Relaxed surfaces of LaZnGa (Pnma)

Miller indices refer to the conventional cell with roughly a = 7.7 Å, b = 4.6 Å, c = 7.6 Å. A slab's termination, or an adsorbate's site, needn't be the most stable one. Unless it was free, the lattice is the bulk crystal's, which may come from another functional.

A (101) slab with N added as an adsorbate (16 Ga, 16 La, 1 N and 16 Zn atoms), relaxed in RPBE with the first 24 atoms held:
49
Lattice="9.3799 0 0 0 11.0135 0 0 0 24.3399" pbc="T T F"
La 3.517 1.268 6.643
La 8.207 1.268 6.643
La 1.172 6.817 6.622
La 5.862 6.817 6.622
Ga 3.517 8.895 6.679
Ga 8.207 8.895 6.679
Zn 1.172 3.396 6.813
Zn 5.862 3.396 6.813
Ga 3.517 4.442 7.522
Ga 8.207 4.442 7.522
Zn 1.172 9.9 7.493
Zn 5.862 9.9 7.493
Ga 1.172 1.218 8.794
Ga 5.862 1.218 8.794
Zn 3.517 6.802 8.755
Zn 8.207 6.802 8.755
Zn 3.517 2.269 9.663
Zn 8.207 2.269 9.663
Ga 1.172 7.733 9.744
Ga 5.862 7.733 9.744
La 3.517 9.936 9.747
La 8.207 9.936 9.747
La 1.172 4.45 9.81
La 5.862 4.45 9.81
La 3.517 6.674 11.991
La 1.182 1.15 12.135
La 5.853 1.15 12.135
Ga 3.517 3.412 12.075
Ga 8.208 3.401 12.08
La 8.208 6.686 12.08
Zn 1.175 8.846 12.272
Zn 5.86 8.846 12.272
Ga 8.207 10.073 12.82
Zn 1.171 4.309 13.083
Zn 5.864 4.309 13.083
Ga 3.517 9.916 13.121
Zn 8.207 1.293 14.291
Ga 1.202 6.689 14.291
Ga 5.833 6.689 14.291
Zn 3.518 1.231 14.394
Zn 3.517 7.815 14.96
Ga 1.196 2.277 15.155
Ga 5.839 2.277 15.155
La 8.208 4.248 15.23
La 3.518 4.358 15.208
Zn 8.208 7.481 15.179
La 0.831 9.875 15.472
La 6.206 9.875 15.472
N 8.208 9.234 16.115

A (101) slab with N added as an adsorbate (16 Ga, 16 La, 1 N and 16 Zn atoms), relaxed in RPBE with the first 24 atoms held:
49
Lattice="9.3799 0 0 0 11.0135 0 0 0 24.3399" pbc="T T F"
La 3.517 1.268 6.643
La 8.207 1.268 6.643
La 1.172 6.817 6.622
La 5.862 6.817 6.622
Ga 3.517 8.895 6.679
Ga 8.207 8.895 6.679
Zn 1.172 3.396 6.813
Zn 5.862 3.396 6.813
Ga 3.517 4.442 7.522
Ga 8.207 4.442 7.522
Zn 1.172 9.9 7.493
Zn 5.862 9.9 7.493
Ga 1.172 1.218 8.794
Ga 5.862 1.218 8.794
Zn 3.517 6.802 8.755
Zn 8.207 6.802 8.755
Zn 3.517 2.269 9.663
Zn 8.207 2.269 9.663
Ga 1.172 7.733 9.744
Ga 5.862 7.733 9.744
La 3.517 9.936 9.747
La 8.207 9.936 9.747
La 1.172 4.45 9.81
La 5.862 4.45 9.81
La 3.517 6.596 11.963
La 8.207 6.633 11.977
La 1.142 1.163 12.112
La 5.893 1.163 12.112
Ga 3.517 3.368 12.06
Ga 8.207 3.379 12.08
Zn 1.167 8.811 12.232
Zn 5.868 8.811 12.232
Ga 3.517 9.966 13.029
Zn 1.17 4.298 13.071
Zn 5.865 4.298 13.071
Ga 8.207 9.895 13.068
Zn 3.517 1.344 14.21
Zn 8.207 1.232 14.345
Ga 1.136 6.664 14.28
Ga 5.899 6.664 14.28
Zn 3.517 7.502 15.011
Zn 8.207 7.747 14.978
Ga 1.166 2.256 15.155
Ga 5.869 2.256 15.155
La 3.517 4.29 15.202
La 8.207 4.326 15.206
N 3.517 9.501 15.184
La 1.302 9.911 15.326
La 5.733 9.911 15.326

A (101) slab (16 Ga, 16 La and 16 Zn atoms), relaxed in RPBE with the first 24 atoms held:
48
Lattice="9.3799 0 0 0 11.0135 0 0 0 24.3399" pbc="T T F"
La 3.517 1.268 6.643
La 8.207 1.268 6.643
La 1.172 6.817 6.622
La 5.862 6.817 6.622
Ga 3.517 8.895 6.679
Ga 8.207 8.895 6.679
Zn 1.172 3.396 6.813
Zn 5.862 3.396 6.813
Ga 3.517 4.442 7.522
Ga 8.207 4.442 7.522
Zn 1.172 9.9 7.493
Zn 5.862 9.9 7.493
Ga 1.172 1.218 8.794
Ga 5.862 1.218 8.794
Zn 3.517 6.802 8.755
Zn 8.207 6.802 8.755
Zn 3.517 2.269 9.663
Zn 8.207 2.269 9.663
Ga 1.172 7.733 9.744
Ga 5.862 7.733 9.744
La 3.517 9.936 9.747
La 8.207 9.936 9.747
La 1.172 4.45 9.81
La 5.862 4.45 9.81
La 3.517 6.646 12.038
La 8.207 6.645 12.034
La 1.173 1.161 12.095
La 5.862 1.161 12.095
Ga 3.517 3.362 12.084
Ga 8.207 3.361 12.083
Zn 1.173 8.826 12.169
Zn 5.862 8.826 12.169
Ga 3.517 9.881 13.041
Ga 8.207 9.879 13.044
Zn 1.173 4.286 13.081
Zn 5.862 4.286 13.081
Zn 3.517 1.185 14.35
Zn 8.207 1.185 14.348
Ga 1.173 6.64 14.319
Ga 5.862 6.64 14.319
Zn 3.517 7.684 15.037
Zn 8.207 7.688 15.033
Ga 1.172 2.188 15.166
Ga 5.863 2.188 15.166
La 3.517 4.265 15.212
La 8.207 4.267 15.211
La 1.177 9.814 15.187
La 5.858 9.814 15.187
